Relaxed point defects in CuLiP2N4 (C2221)

Each is one defect in a periodic cell, named by the atoms that it adds and removes. Nearby atoms may have rearranged, and its site needn't be the most stable one. Unless it was free, the lattice is the bulk crystal's, which may come from another functional.

Li in place of one N atom (Cu16Li17N63P32, charge -2), loosely relaxed in r2SCAN:
128
Lattice="6.9865 -6.9604 -6.3573 6.9865 6.9604 -6.3573 6.9865 -6.9604 6.3573" pbc="T T T"
P 13.961 -1.293 -11.15
N 12.704 -0.287 -10.852
N 14.246 -2.21 -9.852
N 10.821 1.291 -9.804
Cu 12.442 -3.457 -9.522
P 11.792 -0.003 -9.533
N 10.763 -1.246 -9.266
N 9.24 -3.197 -8.282
N 16.079 -3.141 -8.221
N 12.711 0.224 -8.208
N 9.225 3.814 -8.247
Li 17.267 -4.923 -7.957
Li 10.452 -4.812 -7.954
Li 13.982 -1.428 -7.964
Li 10.513 2.173 -8.015
P 10.413 -2.136 -7.936
N 11.713 -3.151 -7.657
N 13.627 -4.723 -6.597
N 10.09 -1.235 -6.609
Cu 11.922 -0.045 -6.377
Cu 8.493 3.481 -6.388
P 16.174 -6.959 -6.326
Cu 11.959 -6.949 -6.338
Cu 19.028 -6.725 -6.341
P 12.622 -3.454 -6.347
Cu 15.436 -3.472 -6.328
P 9.141 0.175 -6.329
Li 6.954 -0.681 -6.198
N 10.331 1.376 -6.217
N 10.133 -5.65 -6.095
N 13.67 -2.217 -6.089
N 17.202 -5.726 -6.05
Cu 8.214 -2.674 -5.713
N 8.253 -7.246 -5.061
N 15.236 -7.257 -5.023
N 11.693 -3.728 -5.033
P 13.977 -8.3 -4.787
Li 13.965 -5.604 -4.77
Li 6.999 -5.527 -4.783
P 10.426 -4.77 -4.76
P 17.532 -4.769 -4.779
P 13.973 -1.312 -4.784
P 10.513 2.187 -4.822
Li 10.456 -2.077 -4.747
Li 7.161 1.433 -4.726
N 12.707 -7.273 -4.49
N 16.236 -3.755 -4.509
N 12.681 -0.32 -4.545
N 9.203 3.174 -4.508
N 9.183 -3.763 -4.401
N 5.939 -0.236 -4.432
P 7.536 -1.067 -4.099
N 14.264 -9.248 -3.526
N 10.77 -5.711 -3.472
N 14.284 -2.199 -3.472
N 10.76 1.22 -3.515
N 3.846 1.267 -3.462
Cu 5.446 -3.338 -3.313
P 11.776 -6.973 -3.174
Cu 8.979 -6.925 -3.187
Cu 15.987 -6.936 -3.21
Cu 12.479 -3.464 -3.2
P 15.302 -3.452 -3.211
P 4.91 0.028 -3.194
P 11.781 -0.047 -3.214
Cu 9.051 0.086 -3.178
P 8.256 3.494 -3.2
N 7.198 -2.389 -3.088
P 8.283 -3.577 -3.028
N 10.785 -8.243 -2.889
N 7.372 -4.908 -2.873
N 14.25 -4.688 -2.946
N 3.88 -1.251 -2.935
N 10.749 -1.282 -2.891
N 7.241 2.257 -2.878
N 12.749 0.173 -1.955
Li 14.024 -8.322 -1.884
N 12.686 -6.634 -1.86
N 9.305 -3.318 -1.783
N 5.737 0.317 -1.812
P 10.443 -9.194 -1.606
P 6.978 -5.722 -1.556
P 13.966 -5.605 -1.64
Li 10.59 -4.886 -1.585
P 10.483 -2.191 -1.564
P 3.531 -2.138 -1.614
Li 13.984 -1.41 -1.61
P 6.988 1.353 -1.554
Li 7.018 -1.292 -1.485
N 11.52 -10.388 -1.396
N 15.246 -6.604 -1.419
N 8.234 -6.76 -1.277
N 4.763 -3.189 -1.333
N 11.793 -3.17 -1.327
N 8.279 0.393 -1.242
N 13.603 -9.32 -0.353
N 13.476 -11.949 -0.294
N 10.183 -8.278 -0.273
N 6.668 -4.769 -0.272
N 13.685 -4.74 -0.286
N 10.135 -1.293 -0.264
N 3.219 -1.238 -0.289
P 12.662 -10.518 -0.202
P 9.182 -7.008 0.008
P 5.682 -3.478 -0.025
Cu 8.472 -3.531 0.016
P 12.683 -3.472 -0.004
P 2.184 0.015 -0.02
Cu 11.878 -7.04 0.167
N 6.694 -2.213 0.238
N 10.208 -5.743 0.265
N 13.683 -2.206 0.256
N 11.778 -10.716 1.234
N 8.262 -7.249 1.332
N 11.743 -3.759 1.297
N 4.777 -3.721 1.318
Li 10.588 -9.088 1.559
Li 6.989 -5.593 1.589
P 10.495 -4.813 1.576
Li 3.497 -2.097 1.584
Li 10.465 -2.125 1.596
N 9.203 -3.831 1.838
Cu 9.071 -6.976 3.164
Cu 5.474 -3.544 3.195
P 8.307 -3.511 3.18
N 7.289 -4.772 3.451
P 6.982 -5.719 4.732
N 8.273 -6.717 5.001

Li in place of one N atom (Cu16Li17N63P32, charge -4), loosely relaxed in r2SCAN:
128
Lattice="6.9865 -6.9604 -6.3573 6.9865 6.9604 -6.3573 6.9865 -6.9604 6.3573" pbc="T T T"
P 13.977 -1.313 -11.159
N 12.733 -0.266 -10.909
N 14.258 -2.224 -9.859
N 10.818 1.271 -9.835
P 11.821 -0.006 -9.592
N 10.836 -1.292 -9.389
N 9.208 -3.086 -8.262
N 12.738 0.225 -8.269
N 16.094 -3.141 -8.231
N 9.186 3.775 -8.21
Li 17.31 -4.893 -7.98
P 10.509 -2.137 -8.034
Li 14.01 -1.436 -7.972
Li 10.512 2.17 -8.028
Li 10.333 -4.749 -7.878
N 11.738 -3.208 -7.71
N 10.359 -1.16 -6.785
N 13.648 -4.738 -6.629
P 9.172 -6.949 -6.351
Cu 18.958 -6.876 -6.398
P 12.629 -3.478 -6.374
Cu 12.054 0.004 -6.379
P 9.327 0.103 -6.423
Cu 15.443 -3.479 -6.346
Cu 8.48 3.402 -6.342
N 10.382 1.39 -6.216
N 10.136 -5.66 -6.073
N 17.141 -5.705 -6.087
N 13.658 -2.232 -6.098
Cu 8.25 -2.628 -5.732
N 8.257 -7.26 -5.05
N 11.71 -3.744 -5.06
N 15.227 -7.259 -5.042
P 13.951 -8.286 -4.797
Li 13.955 -5.595 -4.782
Li 7.029 -5.534 -4.801
P 17.481 -4.777 -4.792
Li 10.394 -1.982 -4.767
P 13.985 -1.34 -4.785
P 8.314 -0.41 -4.806
Li 6.705 1.276 -4.794
P 10.555 2.185 -4.816
P 10.43 -4.755 -4.749
Li 6.426 -1.584 -4.617
N 5.325 -0.053 -4.594
N 12.685 -7.255 -4.54
N 16.204 -3.762 -4.497
N 12.742 -0.299 -4.529
N 9.258 3.181 -4.49
N 9.209 -3.742 -4.416
N 14.228 -9.175 -3.48
N 10.796 -5.698 -3.456
N 14.257 -2.233 -3.463
N 10.898 1.286 -3.493
Cu 5.444 -3.359 -3.285
P 15.282 -10.399 -3.18
P 11.801 -6.971 -3.188
Cu 16.013 -6.931 -3.247
Cu 8.985 -6.846 -3.192
Cu 12.47 -3.486 -3.205
P 15.279 -3.479 -3.186
P 11.839 -0.02 -3.204
P 4.662 0.115 -3.241
Cu 5.478 3.431 -3.2
P 8.268 3.468 -3.213
P 8.246 -3.522 -3.052
N 7.168 -2.428 -3.081
N 10.806 -8.245 -2.915
N 7.507 -4.999 -2.925
N 14.251 -4.727 -2.934
N 10.879 -1.299 -2.88
N 3.705 -1.214 -2.863
Cu 9.18 0.056 -2.944
N 7.244 2.237 -2.913
N 12.762 -6.678 -1.911
N 12.774 0.223 -1.917
N 5.635 0.361 -1.888
N 9.337 -3.301 -1.821
P 10.459 -9.171 -1.614
Li 14.187 -8.321 -1.635
P 7.017 -5.73 -1.602
P 14.01 -5.651 -1.611
Li 10.556 -4.891 -1.55
P 10.51 -2.205 -1.584
P 3.465 -2.14 -1.581
Li 13.983 -1.399 -1.595
Li 6.9 -1.301 -1.622
P 6.92 1.329 -1.611
N 11.546 -10.373 -1.394
N 15.366 -6.568 -1.417
N 8.224 -6.802 -1.251
N 4.722 -3.174 -1.331
N 11.794 -3.206 -1.307
N 8.2 0.317 -1.282
N 13.545 -11.85 -0.285
N 10.215 -8.247 -0.297
N 6.676 -4.75 -0.333
N 13.689 -4.76 -0.291
N 10.171 -1.262 -0.29
P 12.633 -10.495 -0.155
N 3.184 -1.264 -0.238
N 13.486 -9.212 -0.106
Cu 12.252 -7.541 -0.113
P 5.686 -3.467 -0.054
P 9.203 -6.996 0.02
Cu 8.482 -3.48 -0.033
P 12.678 -3.518 0.006
Cu 4.966 0.035 -0.034
P 9.154 -0.008 -0.005
N 6.693 -2.202 0.226
N 10.064 -5.667 0.304
N 13.674 -2.235 0.262
N 11.732 -10.738 1.248
N 8.283 -7.316 1.335
N 11.729 -3.808 1.311
N 4.804 -3.707 1.302
Li 10.488 -2.134 1.531
Li 10.628 -8.973 1.589
Li 7.041 -5.59 1.568
P 10.409 -4.793 1.619
Li 3.506 -2.107 1.595
N 9.18 -3.696 1.829
N 10.553 -5.563 3.046
Cu 8.944 -6.972 3.178
Cu 5.496 -3.504 3.19
N 7.319 -4.734 3.46
P 7.003 -5.665 4.76
N 8.258 -6.694 5.046

Li in place of one N atom (Cu16Li17N63P32, charge +1, atomic moments summing to 0.8 μB), relaxed in r2SCAN:
128
Lattice="6.9865 -6.9604 -6.3573 6.9865 6.9604 -6.3573 6.9865 -6.9604 6.3573" pbc="T T T"
P 13.979 -1.329 -11.124
N 12.707 -0.318 -10.862
N 14.27 -2.272 -9.822
N 10.798 1.242 -9.808
Cu 12.429 -3.234 -9.567
P 11.797 -0.029 -9.539
N 10.79 -1.3 -9.278
N 9.208 -3.189 -8.182
N 16.22 -3.229 -8.246
N 12.73 0.228 -8.227
N 9.247 3.745 -8.228
Li 17.461 -4.915 -7.98
Li 10.54 2.163 -8.027
Li 10.484 -4.854 -7.935
P 10.486 -2.174 -7.941
Li 14.014 -1.414 -7.943
N 11.745 -3.211 -7.679
N 13.712 -4.744 -6.716
N 10.252 -1.247 -6.627
P 12.689 -3.511 -6.385
Cu 15.478 -3.529 -6.373
Cu 12.056 -0.04 -6.358
Cu 8.528 3.755 -6.362
Cu 11.985 -6.943 -6.345
Cu 8.47 -3.412 -6.298
P 9.354 0.101 -6.323
N 10.389 1.402 -6.241
N 10.171 -5.719 -6.083
N 17.165 -5.715 -6.095
N 13.686 -2.245 -6.08
N 6.699 -2.24 -6.015
N 11.781 -3.83 -5.058
Li 7.978 1.697 -5.089
N 8.259 -7.269 -5.02
N 15.275 -7.264 -5.016
Li 6.986 -5.625 -4.774
Li 13.991 -5.583 -4.779
P 10.491 -4.828 -4.762
P 17.46 -4.826 -4.774
Li 10.583 -2.194 -4.815
P 13.977 -1.347 -4.759
P 10.576 2.205 -4.832
P 14.003 -8.28 -4.749
P 7.006 -1.379 -4.635
Li 5.929 1.643 -4.551
N 9.244 3.189 -4.563
N 12.724 -7.261 -4.492
N 9.231 -3.787 -4.472
N 16.184 -3.813 -4.492
N 5.688 -0.352 -4.47
N 12.705 -0.326 -4.488
Cu 8.96 -0.312 -4.094
N 10.692 1.199 -3.561
N 3.864 1.291 -3.451
N 14.288 -9.166 -3.417
N 10.804 -5.717 -3.437
N 14.279 -2.242 -3.439
N 7.176 -2.369 -3.338
Cu 9.014 -6.967 -3.166
P 11.819 -6.979 -3.159
Cu 12.501 -3.52 -3.197
P 15.289 -3.503 -3.165
P 11.739 -0.019 -3.209
P 8.328 3.442 -3.206
Cu 12.499 -10.432 -3.131
P 15.272 -10.444 -3.141
Cu 15.966 -6.941 -3.132
Cu 5.501 -3.584 -3.15
P 8.299 -3.559 -3.144
P 4.782 -0.037 -3.15
N 10.681 -1.264 -2.951
N 7.375 2.096 -3.03
N 10.804 -8.24 -2.888
N 7.324 -4.85 -2.91
N 3.754 -1.265 -2.889
N 14.274 -4.756 -2.849
N 5.73 0.255 -1.861
N 12.644 0.301 -1.88
N 12.742 -6.706 -1.834
N 9.224 -3.245 -1.843
P 10.492 -9.152 -1.583
P 6.994 -5.704 -1.575
Li 10.506 -4.879 -1.578
P 3.505 -2.177 -1.576
P 10.454 -2.175 -1.61
Li 7.011 -1.388 -1.552
Li 13.912 -1.37 -1.608
P 7.033 1.26 -1.639
Li 14.051 -8.341 -1.511
P 13.993 -5.668 -1.538
N 11.762 -3.171 -1.352
N 11.754 -10.175 -1.297
N 8.258 -6.725 -1.295
N 4.792 -3.168 -1.302
N 8.257 0.243 -1.321
N 15.287 -6.647 -1.238
N 13.661 -11.733 -0.254
N 10.177 -8.263 -0.258
N 6.694 -4.766 -0.279
N 3.173 -1.289 -0.258
N 10.177 -1.288 -0.285
N 13.625 -4.788 -0.195
P 12.668 -10.461 0.029
Cu 11.977 -7.096 0
P 9.174 -6.994 0.02
P 5.728 -3.472 0.003
Cu 8.491 -3.496 0.017
P 12.648 -3.465 -0.021
P 2.169 -0.015 0.005
P 9.163 -0.017 -0.018
Cu 11.951 -0.017 0.001
N 10.173 -5.719 0.289
N 6.742 -2.223 0.285
N 13.683 -2.224 0.259
N 11.735 -10.75 1.337
N 8.256 -7.272 1.341
N 11.719 -3.753 1.308
N 4.84 -3.723 1.359
Li 10.476 -9.101 1.604
Li 6.998 -5.606 1.605
P 10.438 -4.8 1.594
Li 3.564 -2.074 1.606
Li 10.405 -2.097 1.575
N 9.194 -3.781 1.89
Cu 8.958 -7.02 3.213
N 7.285 -4.754 3.472
P 6.956 -5.66 4.778
N 8.215 -6.704 5.052

Li in place of one N atom (Cu16Li17N63P32, charge -1, atomic moments summing to 0.7 μB), loosely relaxed in r2SCAN:
128
Lattice="6.9865 -6.9604 -6.3573 6.9865 6.9604 -6.3573 6.9865 -6.9604 6.3573" pbc="T T T"
P 13.965 -1.306 -11.15
N 12.702 -0.296 -10.859
N 14.252 -2.223 -9.849
N 10.816 1.282 -9.812
Cu 12.455 -3.46 -9.523
P 11.791 -0.007 -9.537
N 10.761 -1.25 -9.262
N 9.218 -3.192 -8.257
N 16.113 -3.167 -8.234
N 12.708 0.225 -8.212
N 9.224 3.807 -8.249
Li 17.319 -4.909 -7.964
Li 10.447 -4.82 -7.953
Li 13.978 -1.429 -7.965
Li 10.511 2.168 -8.02
P 10.42 -2.145 -7.941
N 11.716 -3.158 -7.663
N 13.639 -4.725 -6.607
N 10.073 -1.26 -6.598
P 12.632 -3.459 -6.353
Cu 11.94 -0.03 -6.368
P 9.158 0.174 -6.357
Cu 8.488 3.486 -6.394
Cu 11.952 -6.951 -6.341
P 16.173 -6.967 -6.331
Cu 19.022 -6.753 -6.341
Cu 15.442 -3.471 -6.343
Li 6.968 -0.525 -6.229
N 10.332 1.367 -6.219
N 17.196 -5.724 -6.065
N 10.125 -5.645 -6.094
N 13.668 -2.215 -6.087
Cu 8.253 -2.59 -5.773
N 8.251 -7.253 -5.061
N 15.227 -7.249 -5.034
N 11.7 -3.733 -5.04
P 13.972 -8.295 -4.787
Li 6.996 -5.561 -4.783
Li 13.964 -5.602 -4.777
P 10.431 -4.767 -4.766
P 17.516 -4.777 -4.784
P 13.971 -1.313 -4.778
P 10.51 2.183 -4.823
Li 10.541 -2.065 -4.735
Li 7.107 1.48 -4.738
N 12.7 -7.27 -4.497
N 16.226 -3.76 -4.514
N 12.681 -0.317 -4.529
N 9.199 3.164 -4.523
N 9.186 -3.73 -4.422
N 5.953 -0.251 -4.417
P 7.478 -1.091 -4.073
N 14.271 -9.238 -3.52
N 10.765 -5.701 -3.473
N 14.282 -2.198 -3.466
N 10.735 1.213 -3.52
N 3.856 1.26 -3.463
Cu 5.421 -3.383 -3.286
P 11.772 -6.969 -3.181
Cu 8.978 -6.935 -3.187
Cu 15.985 -6.939 -3.225
Cu 12.478 -3.468 -3.201
P 15.298 -3.453 -3.212
P 4.9 0.018 -3.183
P 11.781 -0.027 -3.202
P 8.268 3.481 -3.205
N 7.165 -2.417 -3.126
Cu 9.045 -0.008 -3.148
N 14.245 -4.689 -2.955
P 8.293 -3.586 -3.042
N 10.776 -8.235 -2.896
N 7.389 -4.918 -2.886
N 3.878 -1.259 -2.935
N 10.752 -1.271 -2.876
N 7.263 2.231 -2.889
Li 14.025 -8.349 -1.855
N 12.687 -6.641 -1.868
N 12.728 0.228 -1.927
N 9.287 -3.3 -1.788
N 5.739 0.306 -1.812
P 13.964 -5.606 -1.657
P 10.451 -9.185 -1.612
P 6.982 -5.726 -1.562
Li 10.579 -4.89 -1.583
P 10.484 -2.193 -1.556
P 3.523 -2.143 -1.611
Li 13.972 -1.389 -1.606
P 6.993 1.343 -1.558
Li 6.994 -1.317 -1.47
N 11.577 -10.342 -1.396
N 15.246 -6.608 -1.43
N 8.233 -6.763 -1.276
N 4.758 -3.194 -1.326
N 11.786 -3.179 -1.328
N 8.276 0.359 -1.264
N 13.549 -11.864 -0.283
N 10.169 -8.288 -0.273
N 6.671 -4.771 -0.282
N 13.682 -4.754 -0.293
N 10.139 -1.299 -0.255
N 3.214 -1.236 -0.293
P 12.663 -10.483 -0.16
N 13.559 -9.217 -0.212
P 9.176 -7.01 0.011
P 5.682 -3.485 -0.021
Cu 8.472 -3.531 0.024
P 12.683 -3.48 -0.009
P 2.178 0.015 -0.02
Cu 11.858 -7.091 0.153
N 6.694 -2.222 0.247
N 10.211 -5.75 0.267
N 13.684 -2.216 0.253
N 11.766 -10.721 1.244
N 8.259 -7.25 1.336
N 11.756 -3.773 1.299
N 4.779 -3.733 1.322
Li 10.558 -9.098 1.565
Li 6.992 -5.592 1.587
P 10.502 -4.819 1.576
Li 3.492 -2.097 1.579
Li 10.482 -2.129 1.598
N 9.221 -3.825 1.847
Cu 9.059 -6.975 3.17
Cu 5.486 -3.531 3.185
P 8.311 -3.507 3.176
N 7.292 -4.766 3.444
P 6.989 -5.685 4.745
N 8.265 -6.704 5.004

Li in place of one N atom (Cu16Li17N63P32, charge -3, atomic moments summing to 0.8 μB), loosely relaxed in r2SCAN:
128
Lattice="6.9865 -6.9604 -6.3573 6.9865 6.9604 -6.3573 6.9865 -6.9604 6.3573" pbc="T T T"
P 13.979 -1.318 -11.154
N 12.732 -0.27 -10.906
N 14.26 -2.227 -9.852
N 10.821 1.277 -9.839
P 11.82 -0.002 -9.589
N 10.83 -1.284 -9.376
N 12.733 0.233 -8.263
N 16.11 -3.151 -8.233
N 9.197 -3.086 -8.249
N 9.189 3.772 -8.212
Li 17.333 -4.882 -7.978
P 10.51 -2.147 -8.036
Li 14.009 -1.432 -7.971
Li 10.503 2.164 -8.022
Li 10.335 -4.756 -7.88
N 11.739 -3.211 -7.713
N 10.34 -1.189 -6.765
N 13.658 -4.737 -6.638
P 9.172 -6.952 -6.35
Cu 18.957 -6.893 -6.392
P 12.637 -3.481 -6.379
Cu 12.049 -0.002 -6.374
P 9.322 0.08 -6.444
Cu 15.446 -3.478 -6.35
Cu 8.479 3.417 -6.348
N 10.34 1.368 -6.198
N 10.132 -5.658 -6.077
N 17.143 -5.7 -6.094
N 13.653 -2.226 -6.098
Cu 8.209 -2.65 -5.754
N 11.716 -3.748 -5.062
N 8.258 -7.263 -5.049
N 15.225 -7.255 -5.049
P 13.95 -8.283 -4.802
Li 7.021 -5.558 -4.792
Li 13.959 -5.592 -4.787
P 10.44 -4.759 -4.758
P 17.48 -4.774 -4.797
Li 10.45 -1.997 -4.753
P 13.986 -1.338 -4.781
P 8.302 -0.466 -4.805
Li 6.696 1.274 -4.787
P 10.542 2.182 -4.809
Li 6.352 -1.587 -4.597
N 5.315 -0.041 -4.596
N 12.684 -7.249 -4.544
N 16.207 -3.757 -4.499
N 12.744 -0.288 -4.518
N 9.252 3.18 -4.495
N 9.214 -3.728 -4.431
N 14.228 -9.173 -3.485
N 10.79 -5.693 -3.459
N 14.254 -2.233 -3.46
N 10.864 1.272 -3.488
Cu 16.016 -6.928 -3.256
Cu 5.461 -3.383 -3.272
P 15.282 -10.396 -3.184
P 11.796 -6.969 -3.197
Cu 8.982 -6.846 -3.193
Cu 12.473 -3.493 -3.201
P 15.28 -3.478 -3.186
P 11.845 -0.01 -3.19
P 4.654 0.117 -3.238
Cu 5.486 3.424 -3.197
P 8.271 3.465 -3.213
P 8.254 -3.517 -3.054
N 7.18 -2.416 -3.124
Cu 9.192 0.015 -2.959
N 10.804 -8.244 -2.922
N 7.502 -4.985 -2.923
N 14.258 -4.732 -2.933
N 10.898 -1.299 -2.868
N 3.709 -1.218 -2.866
N 7.26 2.222 -2.923
N 12.756 -6.679 -1.913
N 12.765 0.266 -1.894
N 5.638 0.357 -1.893
N 9.335 -3.293 -1.825
Li 14.162 -8.31 -1.667
P 10.456 -9.162 -1.62
P 7.018 -5.726 -1.599
P 14.008 -5.651 -1.613
P 10.519 -2.208 -1.575
P 3.467 -2.143 -1.582
Li 13.976 -1.388 -1.591
Li 6.895 -1.314 -1.628
P 6.926 1.323 -1.616
Li 10.55 -4.891 -1.549
N 11.578 -10.341 -1.396
N 15.356 -6.59 -1.418
N 8.225 -6.798 -1.255
N 4.724 -3.184 -1.332
N 11.795 -3.218 -1.301
N 8.205 0.304 -1.294
N 13.615 -11.787 -0.275
N 10.219 -8.242 -0.301
N 6.679 -4.754 -0.328
N 13.695 -4.77 -0.286
N 10.18 -1.262 -0.285
N 3.186 -1.265 -0.24
P 12.637 -10.48 -0.148
N 13.482 -9.165 -0.087
Cu 12.24 -7.482 -0.113
P 5.686 -3.474 -0.052
P 9.202 -6.992 0.019
Cu 8.481 -3.477 -0.033
P 12.681 -3.524 0.012
Cu 4.968 0.033 -0.041
P 9.156 -0.009 -0.008
N 6.687 -2.205 0.225
N 10.064 -5.665 0.305
N 13.676 -2.239 0.265
N 11.736 -10.728 1.244
N 8.285 -7.32 1.334
N 11.736 -3.815 1.317
N 4.799 -3.727 1.301
Li 10.498 -2.132 1.538
Li 10.593 -8.975 1.592
Li 7.052 -5.589 1.57
P 10.411 -4.793 1.622
Li 3.505 -2.11 1.59
N 9.187 -3.689 1.832
N 10.549 -5.564 3.049
Cu 8.941 -6.975 3.18
Cu 5.498 -3.5 3.177
N 7.321 -4.729 3.455
P 7.018 -5.645 4.765
N 8.258 -6.689 5.048

Li in place of one P atom (Cu16Li17N64P31, charge -4), loosely relaxed in r2SCAN:
128
Lattice="6.9865 -6.9604 -6.3573 6.9865 6.9604 -6.3573 6.9865 -6.9604 6.3573" pbc="T T T"
P 13.973 -1.312 -11.126
N 12.707 -0.29 -10.866
N 14.261 -2.223 -9.825
N 10.811 1.277 -9.816
P 11.8 0 -9.544
N 10.792 -1.266 -9.285
N 16.121 -3.151 -8.223
N 9.185 -3.133 -8.191
N 12.727 0.245 -8.229
N 9.229 3.77 -8.218
Li 17.323 -4.909 -7.996
Li 10.552 2.173 -7.999
Li 10.408 -4.787 -7.895
P 10.474 -2.132 -7.94
Li 14.007 -1.408 -7.948
N 11.731 -3.19 -7.676
N 13.673 -4.735 -6.632
N 10.228 -1.212 -6.65
Cu 11.958 -6.916 -6.361
Cu 18.948 -6.91 -6.368
P 12.647 -3.483 -6.358
Cu 11.985 -0.007 -6.361
Cu 8.487 3.436 -6.362
P 9.16 -6.961 -6.35
Cu 15.46 -3.477 -6.343
P 9.227 0.106 -6.294
Cu 8.388 -3.162 -6.161
N 10.347 1.371 -6.196
N 10.149 -5.684 -6.078
N 17.152 -5.709 -6.083
N 13.669 -2.231 -6.084
N 6.7 4.738 -6.07
N 15.243 -7.253 -5.022
N 8.251 -7.249 -5.028
N 11.734 -3.769 -5.04
N 8.46 -0.058 -4.992
P 13.973 -8.282 -4.769
Li 13.973 -5.589 -4.768
Li 6.987 -5.543 -4.769
P 10.452 -4.78 -4.754
P 17.495 -4.779 -4.784
Li 10.264 -2.006 -4.762
Li 6.985 -1.306 -4.769
P 13.973 -1.332 -4.769
Li 6.986 1.183 -4.768
P 10.533 2.183 -4.806
N 12.702 -7.254 -4.516
N 9.205 -3.773 -4.454
N 16.212 -3.771 -4.497
N 12.706 -0.322 -4.508
N 5.512 -0.064 -4.546
N 9.244 3.198 -4.498
N 10.796 -5.708 -3.454
N 14.278 -2.231 -3.453
N 10.877 1.303 -3.496
N 14.244 -9.17 -3.445
Cu 5.586 -3.166 -3.374
P 15.271 -10.417 -3.151
P 11.806 -6.971 -3.172
Cu 8.998 -6.913 -3.168
Cu 15.988 -6.918 -3.177
Cu 12.488 -3.477 -3.195
P 15.3 -3.483 -3.18
P 11.764 -0.008 -3.203
P 4.745 0.106 -3.245
Cu 5.487 3.438 -3.175
P 8.282 3.466 -3.203
P 8.298 -3.504 -3.065
N 7.378 -2.259 -3.142
Cu 8.692 -0.605 -3.134
N 10.804 -8.242 -2.904
N 7.394 -4.88 -2.909
N 14.274 -4.734 -2.905
N 10.745 -1.263 -2.895
N 3.744 -1.21 -2.885
N 7.281 2.216 -2.916
N 12.737 -6.671 -1.876
N 12.72 0.218 -1.903
N 5.65 0.367 -1.856
N 9.379 -3.376 -1.817
P 10.467 -9.163 -1.595
Li 14.145 -8.3 -1.614
P 7.002 -5.687 -1.592
P 13.996 -5.646 -1.574
P 10.493 -2.202 -1.585
P 3.499 -2.131 -1.597
Li 13.939 -1.408 -1.589
Li 6.815 -1.339 -1.567
P 6.963 1.314 -1.607
Li 10.625 -4.909 -1.542
N 11.583 -10.336 -1.364
N 8.241 -6.743 -1.277
N 15.308 -6.593 -1.325
N 11.826 -3.151 -1.315
N 4.788 -3.132 -1.346
N 8.223 0.29 -1.304
N 13.566 -11.841 -0.271
N 10.214 -8.224 -0.285
N 6.674 -4.748 -0.295
N 13.678 -4.744 -0.264
N 3.18 -1.267 -0.25
N 10.155 -1.282 -0.276
P 12.662 -10.464 -0.115
N 13.583 -9.219 -0.038
Cu 12.267 -7.561 -0.05
P 9.196 -6.968 0.023
P 5.69 -3.456 -0.029
Cu 8.493 -3.511 -0.017
P 12.678 -3.494 0.023
P 9.154 -0.011 -0.008
N 10.085 -5.658 0.316
N 6.717 -2.21 0.264
N 11.755 -10.733 1.273
N 8.253 -7.28 1.328
N 11.716 -3.761 1.318
N 4.784 -3.695 1.302
Li 10.705 -8.961 1.583
Li 6.986 -5.601 1.589
P 10.428 -4.778 1.627
Li 3.503 -2.107 1.595
Li 10.471 -2.106 1.583
N 9.19 -3.696 1.876
N 10.613 -5.589 3.016
Cu 8.974 -6.967 3.181
Cu 5.482 -3.512 3.194
N 7.299 -4.748 3.472
P 6.971 -5.687 4.769
N 8.233 -6.715 5.05
